Relaxed surfaces of Ga27As25N2 (P1)

Miller indices refer to the conventional cell with roughly a = 6.9 Å, b = 12.0 Å, c = 16.5 Å, alpha = 108.8°, beta = 94.2°, gamma = 106.7°. A slab's termination, or an adsorbate's site, needn't be the most stable one. Unless it was free, the lattice is the bulk crystal's, which may come from another functional.

A (-111) slab (50 As, 54 Ga and 4 N atoms), relaxed in r2SCAN with the first 72 atoms held:
108
Lattice="11.8546 0 0 -3.9502 16.6874 0 0 0 23.9327" pbc="T T F"
As 9.828 1.649 5.51
As 1.943 1.674 5.487
As 5.885 1.667 5.511
As 5.998 12.492 5.54
As 1.839 7.395 5.566
As 5.983 7.402 5.56
As 9.839 7.442 5.608
As 1.816 12.516 5.614
As -2.01 12.345 5.665
Ga 7.851 0.444 6.179
Ga -0.03 0.461 6.157
Ga 3.908 0.462 6.173
Ga -0.079 6.134 6.236
Ga 7.898 6.142 6.237
Ga 3.91 11.505 6.199
Ga 3.914 6.303 6.264
Ga 7.867 11.208 6.431
Ga -0.045 11.202 6.457
Ga 5.903 13.856 7.615
Ga 1.958 2.847 7.667
Ga 5.874 2.84 7.689
Ga 9.828 2.781 7.709
As 3.919 4.344 7.709
Ga 1.561 8.621 7.702
Ga 6.259 8.645 7.684
Ga -2.012 8.773 7.693
As 3.907 9.706 7.748
Ga -2.013 13.836 7.666
Ga 1.915 13.863 7.7
As -0.053 15.305 7.726
As 3.908 15.283 7.724
As 7.878 15.301 7.702
As -0.057 4.248 7.753
As 7.872 4.271 7.772
N -0.135 9.784 7.802
N 7.962 9.796 7.787
Ga -0.066 10.971 9.393
Ga 7.902 10.984 9.375
As 9.854 7.218 9.65
As 1.964 1.437 9.745
Ga -0.072 5.717 9.727
Ga 7.884 5.763 9.741
Ga 3.923 5.851 9.671
As 1.852 7.183 9.702
As 5.959 7.245 9.703
Ga 3.9 11.193 9.652
As -2.006 12.441 9.699
As 5.952 12.484 9.654
Ga 0.001 0.001 9.753
As 5.868 1.422 9.77
As 9.829 1.373 9.785
As 1.86 12.484 9.754
Ga -0.04 16.646 9.795
Ga 3.871 16.657 9.792
As 3.921 4.366 11.646
As 7.935 9.928 11.638
Ga 9.828 2.844 11.716
Ga 1.953 2.912 11.677
Ga 5.878 2.905 11.697
As -0.065 4.279 11.699
As 7.877 4.301 11.698
Ga -1.993 8.472 11.741
As -0.054 9.95 11.668
As 3.842 9.919 11.737
Ga 5.926 13.881 11.684
As 7.94 15.223 11.711
Ga 1.889 8.486 11.753
Ga 5.903 8.585 11.778
As -0.05 15.18 11.802
As 3.863 15.184 11.753
Ga -1.99 13.675 11.933
Ga 1.889 13.691 11.962
N -1.922 12.548 13.549
Ga 8.233 11.391 13.624
Ga -0.041 11.524 13.619
N 1.836 12.546 13.573
As 5.89 12.463 13.633
As 9.839 1.35 13.711
As 1.955 1.409 13.681
As 5.871 1.386 13.69
As 9.851 7.056 13.745
Ga 3.54 11.388 13.69
Ga -0.044 5.602 13.814
Ga 7.855 5.645 13.816
Ga 3.924 5.667 13.791
As 1.916 7.064 13.753
As 5.895 7.128 13.767
Ga -0.049 16.596 13.821
Ga 3.891 16.601 13.789
Ga 7.899 16.615 13.761
Ga -2.007 13.938 14.924
Ga 1.922 13.94 14.943
Ga -1.979 8.973 15.203
Ga 1.905 8.981 15.22
Ga 5.885 9.124 15.163
Ga 5.894 14.259 15.187
Ga 1.943 3.213 15.274
Ga 5.886 3.204 15.27
Ga 9.837 3.183 15.277
As 7.957 10.249 15.808
As -0.043 10.301 15.764
As -0.046 15.061 15.782
As 3.791 15.227 15.849
As 7.994 15.244 15.824
As 3.919 4.423 15.93
As 7.865 4.394 15.949
As 3.825 10.24 15.872
As -0.045 4.384 15.963

A (-111) slab (50 As, 54 Ga and 4 N atoms), relaxed in HSE06+D4 with the first 72 atoms held:
108
Lattice="11.8546 0 0 -3.9502 16.6874 0 0 0 23.9327" pbc="T T F"
As 9.828 1.649 5.51
As 1.943 1.674 5.487
As 5.885 1.667 5.511
As 5.998 12.492 5.54
As 1.839 7.395 5.566
As 5.983 7.402 5.56
As 9.839 7.442 5.608
As 1.816 12.516 5.614
As -2.01 12.345 5.665
Ga 7.851 0.444 6.179
Ga -0.03 0.461 6.157
Ga 3.908 0.462 6.173
Ga -0.079 6.134 6.236
Ga 7.898 6.142 6.237
Ga 3.91 11.505 6.199
Ga 3.914 6.303 6.264
Ga 7.867 11.208 6.431
Ga -0.045 11.202 6.457
Ga 5.903 13.856 7.615
Ga 1.958 2.847 7.667
Ga 5.874 2.84 7.689
Ga 9.828 2.781 7.709
As 3.919 4.344 7.709
Ga 1.561 8.621 7.702
Ga 6.259 8.645 7.684
Ga -2.012 8.773 7.693
As 3.907 9.706 7.748
Ga -2.013 13.836 7.666
Ga 1.915 13.863 7.7
As -0.053 15.305 7.726
As 3.908 15.283 7.724
As 7.878 15.301 7.702
As -0.057 4.248 7.753
As 7.872 4.271 7.772
N -0.135 9.784 7.802
N 7.962 9.796 7.787
Ga -0.066 10.971 9.393
Ga 7.902 10.984 9.375
As 9.854 7.218 9.65
As 1.964 1.437 9.745
Ga -0.072 5.717 9.727
Ga 7.884 5.763 9.741
Ga 3.923 5.851 9.671
As 1.852 7.183 9.702
As 5.959 7.245 9.703
Ga 3.9 11.193 9.652
As -2.006 12.441 9.699
As 5.952 12.484 9.654
Ga 0.001 0.001 9.753
As 5.868 1.422 9.77
As 9.829 1.373 9.785
As 1.86 12.484 9.754
Ga -0.04 16.646 9.795
Ga 3.871 16.657 9.792
As 3.921 4.366 11.646
As 7.935 9.928 11.638
Ga 9.828 2.844 11.716
Ga 1.953 2.912 11.677
Ga 5.878 2.905 11.697
As -0.065 4.279 11.699
As 7.877 4.301 11.698
Ga -1.993 8.472 11.741
As -0.054 9.95 11.668
As 3.842 9.919 11.737
Ga 5.926 13.881 11.684
As 7.94 15.223 11.711
Ga 1.889 8.486 11.753
Ga 5.903 8.585 11.778
As -0.05 15.18 11.802
As 3.863 15.184 11.753
Ga -1.99 13.675 11.933
Ga 1.889 13.691 11.962
N -1.916 12.543 13.526
As 1.956 1.398 13.65
Ga 8.248 11.4 13.59
Ga -0.041 11.535 13.587
As 5.89 12.432 13.599
N 1.829 12.542 13.55
As 9.838 1.337 13.681
As 5.87 1.375 13.658
As 9.851 7.046 13.716
As 1.916 7.054 13.725
As 5.894 7.124 13.742
Ga 3.523 11.398 13.659
Ga 7.9 16.617 13.734
Ga -0.044 5.604 13.786
Ga 7.853 5.65 13.785
Ga 3.926 5.671 13.76
Ga -0.049 16.597 13.799
Ga 3.889 16.603 13.763
Ga -2.005 13.937 14.884
Ga 1.919 13.939 14.904
Ga -1.977 8.975 15.146
Ga 5.884 9.137 15.104
Ga 5.893 14.24 15.133
Ga 1.943 3.212 15.219
Ga 5.886 3.203 15.215
Ga 9.837 3.182 15.222
Ga 1.904 8.981 15.166
As -0.042 10.301 15.717
As 3.822 10.244 15.823
As 7.961 10.252 15.756
As -0.047 15.059 15.75
As 3.794 15.217 15.805
As 7.99 15.233 15.78
As -0.045 4.379 15.918
As 3.919 4.42 15.883
As 7.865 4.391 15.902

A (-111) slab with O added as an adsorbate (50 As, 54 Ga, 4 N and 1 O atoms), relaxed in HSE06+D4 with the first 72 atoms held:
109
Lattice="11.8546 0 0 -3.9502 16.6874 0 0 0 23.9327" pbc="T T F"
As 9.828 1.649 5.51
As 1.943 1.674 5.487
As 5.885 1.667 5.511
As 5.998 12.492 5.54
As 1.839 7.395 5.566
As 5.983 7.402 5.56
As 9.839 7.442 5.608
As 1.816 12.516 5.614
As -2.01 12.345 5.665
Ga 7.851 0.444 6.179
Ga -0.03 0.461 6.157
Ga 3.908 0.462 6.173
Ga -0.079 6.134 6.236
Ga 7.898 6.142 6.237
Ga 3.91 11.505 6.199
Ga 3.914 6.303 6.264
Ga 7.867 11.208 6.431
Ga -0.045 11.202 6.457
Ga 5.903 13.856 7.615
Ga 1.958 2.847 7.667
Ga 5.874 2.84 7.689
Ga 9.828 2.781 7.709
As 3.919 4.344 7.709
Ga 1.561 8.621 7.702
Ga 6.259 8.645 7.684
Ga -2.012 8.773 7.693
As 3.907 9.706 7.748
Ga -2.013 13.836 7.666
Ga 1.915 13.863 7.7
As -0.053 15.305 7.726
As 3.908 15.283 7.724
As 7.878 15.301 7.702
As -0.057 4.248 7.753
As 7.872 4.271 7.772
N -0.135 9.784 7.802
N 7.962 9.796 7.787
Ga -0.066 10.971 9.393
Ga 7.902 10.984 9.375
As 9.854 7.218 9.65
As 1.964 1.437 9.745
Ga -0.072 5.717 9.727
Ga 7.884 5.763 9.741
Ga 3.923 5.851 9.671
As 1.852 7.183 9.702
As 5.959 7.245 9.703
Ga 3.9 11.193 9.652
As -2.006 12.441 9.699
As 5.952 12.484 9.654
Ga 0.001 0.001 9.753
As 5.868 1.422 9.77
As 9.829 1.373 9.785
As 1.86 12.484 9.754
Ga -0.04 16.646 9.795
Ga 3.871 16.657 9.792
As 3.921 4.366 11.646
As 7.935 9.928 11.638
Ga 9.828 2.844 11.716
Ga 1.953 2.912 11.677
Ga 5.878 2.905 11.697
As -0.065 4.279 11.699
As 7.877 4.301 11.698
Ga -1.993 8.472 11.741
As -0.054 9.95 11.668
As 3.842 9.919 11.737
Ga 5.926 13.881 11.684
As 7.94 15.223 11.711
Ga 1.889 8.486 11.753
Ga 5.903 8.585 11.778
As -0.05 15.18 11.802
As 3.863 15.184 11.753
Ga -1.99 13.675 11.933
Ga 1.889 13.691 11.962
N -1.817 12.459 13.449
Ga 0.011 11.485 13.546
As 1.886 1.388 13.643
Ga 8.254 11.422 13.627
N 1.822 12.547 13.554
As 5.814 1.399 13.654
As 9.784 1.353 13.677
As 9.85 7.041 13.711
As 1.91 7.059 13.727
As 5.885 7.119 13.736
Ga 3.556 11.421 13.664
As 5.883 12.508 13.655
Ga 3.818 16.635 13.738
Ga -0.047 5.603 13.783
Ga 3.915 5.672 13.758
Ga 7.845 5.653 13.78
Ga -0.105 16.62 13.769
Ga 7.813 16.597 13.759
Ga -1.717 13.682 14.908
Ga 1.835 13.958 14.888
Ga -1.978 8.969 15.139
Ga 5.892 9.13 15.099
Ga 5.64 14.372 15.139
Ga 1.919 3.206 15.207
Ga 5.86 3.222 15.218
Ga 9.804 3.198 15.216
Ga 1.916 8.987 15.17
O 8.458 13.746 15.501
As -0.039 10.301 15.704
As 3.834 10.248 15.822
As 7.962 10.235 15.771
As -0.086 15.13 15.773
As 3.578 15.315 15.82
As -0.066 4.377 15.915
As 3.886 4.424 15.885
As 7.838 4.407 15.908
As 7.692 15.341 15.905

A (-111) slab with S added as an adsorbate (50 As, 54 Ga, 4 N and 1 S atoms), relaxed in HSE06+D4 with the first 72 atoms held:
109
Lattice="11.8546 0 0 -3.9502 16.6874 0 0 0 23.9327" pbc="T T F"
As 9.828 1.649 5.51
As 1.943 1.674 5.487
As 5.885 1.667 5.511
As 5.998 12.492 5.54
As 1.839 7.395 5.566
As 5.983 7.402 5.56
As 9.839 7.442 5.608
As 1.816 12.516 5.614
As -2.01 12.345 5.665
Ga 7.851 0.444 6.179
Ga -0.03 0.461 6.157
Ga 3.908 0.462 6.173
Ga -0.079 6.134 6.236
Ga 7.898 6.142 6.237
Ga 3.91 11.505 6.199
Ga 3.914 6.303 6.264
Ga 7.867 11.208 6.431
Ga -0.045 11.202 6.457
Ga 5.903 13.856 7.615
Ga 1.958 2.847 7.667
Ga 5.874 2.84 7.689
Ga 9.828 2.781 7.709
As 3.919 4.344 7.709
Ga 1.561 8.621 7.702
Ga 6.259 8.645 7.684
Ga -2.012 8.773 7.693
As 3.907 9.706 7.748
Ga -2.013 13.836 7.666
Ga 1.915 13.863 7.7
As -0.053 15.305 7.726
As 3.908 15.283 7.724
As 7.878 15.301 7.702
As -0.057 4.248 7.753
As 7.872 4.271 7.772
N -0.135 9.784 7.802
N 7.962 9.796 7.787
Ga -0.066 10.971 9.393
Ga 7.902 10.984 9.375
As 9.854 7.218 9.65
As 1.964 1.437 9.745
Ga -0.072 5.717 9.727
Ga 7.884 5.763 9.741
Ga 3.923 5.851 9.671
As 1.852 7.183 9.702
As 5.959 7.245 9.703
Ga 3.9 11.193 9.652
As -2.006 12.441 9.699
As 5.952 12.484 9.654
Ga 0.001 0.001 9.753
As 5.868 1.422 9.77
As 9.829 1.373 9.785
As 1.86 12.484 9.754
Ga -0.04 16.646 9.795
Ga 3.871 16.657 9.792
As 3.921 4.366 11.646
As 7.935 9.928 11.638
Ga 9.828 2.844 11.716
Ga 1.953 2.912 11.677
Ga 5.878 2.905 11.697
As -0.065 4.279 11.699
As 7.877 4.301 11.698
Ga -1.993 8.472 11.741
As -0.054 9.95 11.668
As 3.842 9.919 11.737
Ga 5.926 13.881 11.684
As 7.94 15.223 11.711
Ga 1.889 8.486 11.753
Ga 5.903 8.585 11.778
As -0.05 15.18 11.802
As 3.863 15.184 11.753
Ga -1.99 13.675 11.933
Ga 1.889 13.691 11.962
N -1.918 12.509 13.484
N 1.831 12.509 13.508
As 1.92 1.437 13.62
As 5.901 1.413 13.628
Ga 3.539 11.387 13.633
Ga 8.235 11.387 13.562
Ga -0.04 11.516 13.571
As 5.891 12.438 13.602
Ga 3.899 0.032 13.729
As 9.837 1.324 13.685
As 9.85 7.045 13.717
As 1.917 7.054 13.726
Ga 7.904 16.604 13.734
Ga -0.044 5.601 13.787
Ga 7.851 5.649 13.787
Ga 3.929 5.672 13.762
As 5.895 7.135 13.75
Ga 3.881 16.59 13.762
Ga -2.043 13.673 15.035
Ga -1.979 8.977 15.143
Ga 5.885 9.166 15.095
Ga 1.951 13.675 15.059
Ga 5.894 14.247 15.144
Ga 1.941 3.219 15.222
Ga 5.886 3.209 15.218
Ga 9.836 3.177 15.219
Ga 1.909 8.982 15.163
As -0.041 10.297 15.712
As 3.816 10.264 15.82
As 7.969 10.273 15.752
As 3.745 15.202 15.796
As 8.038 15.219 15.771
As -0.05 4.381 15.923
As 3.918 4.425 15.887
As 7.867 4.393 15.906
S -0.039 16.101 15.915
As -0.053 13.878 16.417
